Relaxed structures: Al3Sc(111) on Si-ended Ti3SiC2(0001) (312 MAX structure)

The metal film is strained to fit the substrate, and the learned potential PET-MAD placed it. DFT then relaxed the substrate's upper half and the film's two nearest planes, with the rest of the film rigid.

The substrate's slab alone (52 C, 26 Si and 78 Ti atoms), relaxed in r2SCAN+rVV10:
156
Lattice="3.0615 -10.6054 0 10.7154 -2.6514 0 0 0 36.1402" pbc="T T F"
Ti 7.655 -11.488 5.5
Ti 10.716 -11.488 5.5
Ti 3.063 -8.837 5.5
Ti 6.124 -8.837 5.5
Ti 9.186 -8.837 5.5
Ti 12.247 -8.837 5.5
Ti 4.593 -6.186 5.5
Ti 7.655 -6.186 5.5
Ti 10.716 -6.186 5.5
Ti 3.063 -3.534 5.5
Ti 6.124 -3.534 5.5
Ti 9.186 -3.534 5.5
Ti 1.532 -0.883 5.5
C 12.247 -12.372 6.531
C 4.593 -9.721 6.531
C 7.655 -9.721 6.531
C 10.716 -9.721 6.531
C 3.062 -7.069 6.531
C 6.124 -7.069 6.531
C 9.185 -7.069 6.531
C 1.532 -4.418 6.531
C 4.593 -4.418 6.531
C 7.655 -4.418 6.531
C 10.716 -4.418 6.531
C 3.062 -1.767 6.531
C 6.124 -1.767 6.531
Ti 6.124 -10.605 7.865
Ti 9.185 -10.605 7.865
Ti 12.247 -10.605 7.865
Ti 4.593 -7.953 7.865
Ti 7.655 -7.953 7.865
Ti 10.716 -7.953 7.865
Ti 3.062 -5.302 7.865
Ti 6.124 -5.302 7.865
Ti 9.185 -5.302 7.865
Ti 1.532 -2.651 7.865
Ti 4.593 -2.651 7.865
Ti 7.655 -2.651 7.865
Ti 0.001 0.001 7.865
C 7.654 -11.488 9.128
C 10.716 -11.489 9.128
C 3.062 -8.837 9.128
C 6.123 -8.837 9.128
C 9.185 -8.837 9.128
C 12.246 -8.837 9.128
C 4.593 -6.186 9.128
C 7.654 -6.186 9.128
C 10.716 -6.186 9.128
C 3.062 -3.534 9.128
C 6.123 -3.534 9.128
C 9.185 -3.534 9.128
C 1.531 -0.883 9.128
Ti 12.246 -12.372 10.231
Ti 4.592 -9.721 10.231
Ti 7.654 -9.721 10.231
Ti 10.716 -9.721 10.231
Ti 3.062 -7.07 10.231
Ti 6.123 -7.07 10.231
Ti 9.185 -7.07 10.231
Ti 1.531 -4.418 10.231
Ti 4.593 -4.418 10.231
Ti 7.654 -4.418 10.231
Ti 10.716 -4.418 10.231
Ti 3.062 -1.767 10.231
Ti 6.123 -1.767 10.231
Si 6.123 -10.605 12.272
Si 9.185 -10.605 12.272
Si 12.246 -10.605 12.272
Si 4.592 -7.954 12.272
Si 7.654 -7.954 12.272
Si 10.715 -7.954 12.272
Si 3.062 -5.303 12.272
Si 6.123 -5.303 12.272
Si 9.185 -5.303 12.272
Si 1.531 -2.651 12.272
Si 4.592 -2.651 12.272
Si 7.654 -2.651 12.272
Si 0 0 12.272
Ti 12.248 -12.368 14.301
Ti 4.597 -9.713 14.309
Ti 7.649 -9.72 14.31
Ti 10.709 -9.723 14.301
Ti 3.066 -7.073 14.297
Ti 6.124 -7.072 14.31
Ti 9.179 -7.075 14.302
Ti 1.53 -4.418 14.291
Ti 4.597 -4.422 14.297
Ti 7.654 -4.421 14.3
Ti 10.713 -4.414 14.295
Ti 3.062 -1.76 14.296
Ti 6.122 -1.768 14.3
C 7.651 -11.486 15.412
C 10.715 -11.488 15.404
C 3.07 -8.833 15.415
C 6.125 -8.831 15.428
C 9.176 -8.84 15.418
C 12.243 -8.839 15.393
C 4.597 -6.191 15.412
C 7.651 -6.192 15.414
C 10.71 -6.186 15.393
C 3.061 -3.534 15.392
C 6.122 -3.536 15.411
C 9.187 -3.532 15.403
C 1.536 -0.875 15.405
Ti 3.072 -10.594 16.676
Ti 6.117 -10.595 16.707
Ti 9.177 -10.611 16.693
Ti 12.251 -10.599 16.676
Ti 10.709 -7.959 16.67
Ti 4.605 -7.946 16.715
Ti 7.654 -7.949 16.71
Ti 3.062 -5.311 16.664
Ti 6.123 -5.31 16.694
Ti 9.183 -5.311 16.673
Ti 7.647 -2.652 16.666
Ti 1.523 -2.639 16.659
Ti 4.592 -2.65 16.662
C 1.514 -4.435 17.906
C 7.645 -4.421 17.94
C 10.726 -4.415 17.936
C 3.052 -1.751 17.943
C 12.254 -12.351 17.95
C 4.613 -9.72 18.047
C 7.643 -9.725 18.006
C 10.712 -9.746 17.956
C 9.194 -7.052 17.992
C 3.058 -7.047 17.962
C 4.573 -4.425 17.958
C 6.137 -1.764 18.008
C 6.13 -7.074 18.063
Ti 10.76 -6.195 19.046
Ti 3.02 -3.514 18.96
Ti 9.198 -3.542 18.974
Ti 7.625 -11.549 19.067
Ti 10.747 -11.501 19.056
Ti 3.053 -8.809 19.067
Ti 6.201 -8.845 19.142
Ti 9.21 -8.835 19.07
Ti 12.216 -8.827 19.052
Ti 4.571 -6.155 19.106
Ti 7.666 -6.152 19.116
Ti 6.109 -3.551 19.062
Ti 1.483 -0.875 19.115
Si 13.684 -13.172 21.122
Si 2.277 -4.685 21.132
Si 7.795 -3.897 21.096
Si 4.319 -3.121 21.134
Si 7.875 -7.755 21.184
Si 3.183 -6.838 21.216
Si 9.908 -4.855 21.241
Si 12.332 -11.197 21.336
Si 10.223 -10.048 21.343
Si 10.413 -7.671 21.255
Si 3.11 -1.015 21.321
Si 7.908 -10.066 21.442
Si 5.802 -4.998 21.378

The substrate's slab alone (52 C, 26 Si and 78 Ti atoms), relaxed in r2SCAN+rVV10:
156
Lattice="3.0615 -10.6054 0 10.7154 -2.6514 0 0 0 36.1402" pbc="T T F"
Ti 7.655 -11.488 5.5
Ti 10.716 -11.488 5.5
Ti 3.063 -8.837 5.5
Ti 6.124 -8.837 5.5
Ti 9.186 -8.837 5.5
Ti 12.247 -8.837 5.5
Ti 4.593 -6.186 5.5
Ti 7.655 -6.186 5.5
Ti 10.716 -6.186 5.5
Ti 3.063 -3.534 5.5
Ti 6.124 -3.534 5.5
Ti 9.186 -3.534 5.5
Ti 1.532 -0.883 5.5
C 12.247 -12.372 6.531
C 4.593 -9.721 6.531
C 7.655 -9.721 6.531
C 10.716 -9.721 6.531
C 3.062 -7.069 6.531
C 6.124 -7.069 6.531
C 9.185 -7.069 6.531
C 1.532 -4.418 6.531
C 4.593 -4.418 6.531
C 7.655 -4.418 6.531
C 10.716 -4.418 6.531
C 3.062 -1.767 6.531
C 6.124 -1.767 6.531
Ti 6.124 -10.605 7.865
Ti 9.185 -10.605 7.865
Ti 12.247 -10.605 7.865
Ti 4.593 -7.953 7.865
Ti 7.655 -7.953 7.865
Ti 10.716 -7.953 7.865
Ti 3.062 -5.302 7.865
Ti 6.124 -5.302 7.865
Ti 9.185 -5.302 7.865
Ti 1.532 -2.651 7.865
Ti 4.593 -2.651 7.865
Ti 7.655 -2.651 7.865
Ti 0.001 0.001 7.865
C 7.654 -11.488 9.128
C 10.716 -11.489 9.128
C 3.062 -8.837 9.128
C 6.123 -8.837 9.128
C 9.185 -8.837 9.128
C 12.246 -8.837 9.128
C 4.593 -6.186 9.128
C 7.654 -6.186 9.128
C 10.716 -6.186 9.128
C 3.062 -3.534 9.128
C 6.123 -3.534 9.128
C 9.185 -3.534 9.128
C 1.531 -0.883 9.128
Ti 12.246 -12.372 10.231
Ti 4.592 -9.721 10.231
Ti 7.654 -9.721 10.231
Ti 10.716 -9.721 10.231
Ti 3.062 -7.07 10.231
Ti 6.123 -7.07 10.231
Ti 9.185 -7.07 10.231
Ti 1.531 -4.418 10.231
Ti 4.593 -4.418 10.231
Ti 7.654 -4.418 10.231
Ti 10.716 -4.418 10.231
Ti 3.062 -1.767 10.231
Ti 6.123 -1.767 10.231
Si 6.123 -10.605 12.272
Si 9.185 -10.605 12.272
Si 12.246 -10.605 12.272
Si 4.592 -7.954 12.272
Si 7.654 -7.954 12.272
Si 10.715 -7.954 12.272
Si 3.062 -5.303 12.272
Si 6.123 -5.303 12.272
Si 9.185 -5.303 12.272
Si 1.531 -2.651 12.272
Si 4.592 -2.651 12.272
Si 7.654 -2.651 12.272
Si 0 0 12.272
Ti 12.246 -12.373 14.297
Ti 4.592 -9.722 14.297
Ti 7.654 -9.722 14.297
Ti 10.715 -9.722 14.297
Ti 3.062 -7.07 14.297
Ti 6.123 -7.07 14.297
Ti 9.185 -7.07 14.297
Ti 1.531 -4.419 14.297
Ti 4.592 -4.419 14.297
Ti 7.654 -4.419 14.297
Ti 10.715 -4.419 14.297
Ti 3.062 -1.768 14.297
Ti 6.123 -1.768 14.297
C 7.654 -11.489 15.407
C 10.715 -11.489 15.407
C 3.061 -8.838 15.407
C 6.123 -8.838 15.407
C 9.184 -8.838 15.407
C 12.246 -8.838 15.407
C 4.592 -6.186 15.407
C 7.654 -6.186 15.407
C 10.715 -6.186 15.407
C 3.061 -3.535 15.407
C 6.123 -3.535 15.407
C 9.184 -3.535 15.407
C 1.531 -0.884 15.407
Ti 6.123 -10.605 16.686
Ti 9.185 -10.605 16.686
Ti 12.246 -10.605 16.686
Ti 4.592 -7.954 16.686
Ti 7.654 -7.954 16.686
Ti 10.715 -7.954 16.686
Ti 3.062 -5.303 16.686
Ti 6.123 -5.303 16.686
Ti 9.185 -5.303 16.686
Ti 1.531 -2.651 16.686
Ti 4.592 -2.651 16.686
Ti 7.654 -2.651 16.686
Ti 0 0 16.686
C 12.246 -12.373 17.97
C 4.592 -9.721 17.97
C 7.654 -9.721 17.97
C 10.715 -9.721 17.97
C 3.062 -7.07 17.97
C 6.123 -7.07 17.97
C 9.184 -7.07 17.97
C 1.531 -4.419 17.97
C 4.592 -4.419 17.97
C 7.654 -4.419 17.97
C 10.715 -4.419 17.97
C 3.062 -1.767 17.97
C 6.123 -1.767 17.97
Ti 7.654 -11.489 19.074
Ti 10.715 -11.489 19.074
Ti 3.061 -8.838 19.074
Ti 6.123 -8.838 19.074
Ti 9.184 -8.838 19.074
Ti 12.246 -8.838 19.074
Ti 4.592 -6.186 19.074
Ti 7.654 -6.186 19.074
Ti 10.715 -6.186 19.074
Ti 3.061 -3.535 19.074
Ti 6.123 -3.535 19.074
Ti 9.184 -3.535 19.074
Ti 1.531 -0.884 19.074
Si 13.775 -13.255 21.218
Si 6.121 -10.604 21.218
Si 9.183 -10.604 21.218
Si 12.245 -10.604 21.218
Si 4.591 -7.952 21.218
Si 7.652 -7.952 21.218
Si 10.714 -7.952 21.218
Si 3.06 -5.301 21.218
Si 6.121 -5.301 21.218
Si 9.183 -5.301 21.218
Si 1.529 -2.65 21.218
Si 4.591 -2.65 21.218
Si 7.652 -2.65 21.218

The strained film alone (48 Al and 16 Sc atoms), relaxed in r2SCAN+rVV10:
64
Lattice="3.0615 -10.6054 0 10.7154 -2.6514 0 0 0 36.1402" pbc="T T F"
Al 13.27 -12.617 23.275
Al 7.912 -11.291 23.275
Al 12.508 -9.98 23.274
Al 9.814 -9.314 23.275
Al 7.151 -8.655 23.274
Al 4.456 -7.988 23.275
Al 11.739 -7.314 23.275
Al 6.381 -5.988 23.275
Al 10.977 -4.678 23.274
Al 8.283 -4.011 23.275
Al 5.62 -3.352 23.274
Al 2.925 -2.686 23.275
Sc 10.589 -11.963 23.503
Sc 5.231 -10.637 23.503
Sc 9.058 -6.66 23.503
Sc 3.7 -5.335 23.503
Al 12.143 -11.515 25.796
Al 9.423 -10.842 25.796
Al 6.785 -10.189 25.796
Al 4.065 -9.516 25.796
Al 8.669 -8.231 25.796
Al 3.312 -6.906 25.796
Al 10.612 -6.212 25.796
Al 7.892 -5.539 25.796
Al 5.254 -4.886 25.796
Al 2.535 -4.214 25.796
Al 7.138 -2.929 25.796
Al 1.781 -1.603 25.796
Sc 11.354 -8.87 25.852
Sc 5.996 -7.544 25.852
Sc 9.823 -3.567 25.852
Sc 4.465 -2.242 25.852
Al 10.97 -10.416 28.225
Sc 8.291 -9.753 28.225
Al 5.613 -9.09 28.225
Sc 2.934 -8.427 28.225
Al 10.205 -7.765 28.225
Al 7.526 -7.102 28.225
Al 4.847 -6.439 28.225
Al 2.168 -5.776 28.225
Al 9.439 -5.113 28.225
Sc 6.761 -4.45 28.225
Al 4.082 -3.788 28.225
Sc 1.403 -3.125 28.225
Al 8.674 -2.462 28.225
Al 5.995 -1.799 28.225
Al 3.316 -1.136 28.225
Al 0.638 -0.473 28.225
Al 13.266 -12.625 30.58
Sc 10.588 -11.963 30.58
Al 7.909 -11.3 30.58
Sc 5.23 -10.637 30.58
Al 12.501 -9.974 30.58
Al 9.822 -9.311 30.58
Al 7.143 -8.648 30.58
Al 4.464 -7.986 30.58
Al 11.736 -7.323 30.58
Sc 9.057 -6.66 30.58
Al 6.378 -5.997 30.58
Sc 3.699 -5.334 30.58
Al 10.97 -4.671 30.58
Al 8.291 -4.009 30.58
Al 5.613 -3.346 30.58
Al 2.934 -2.683 30.58
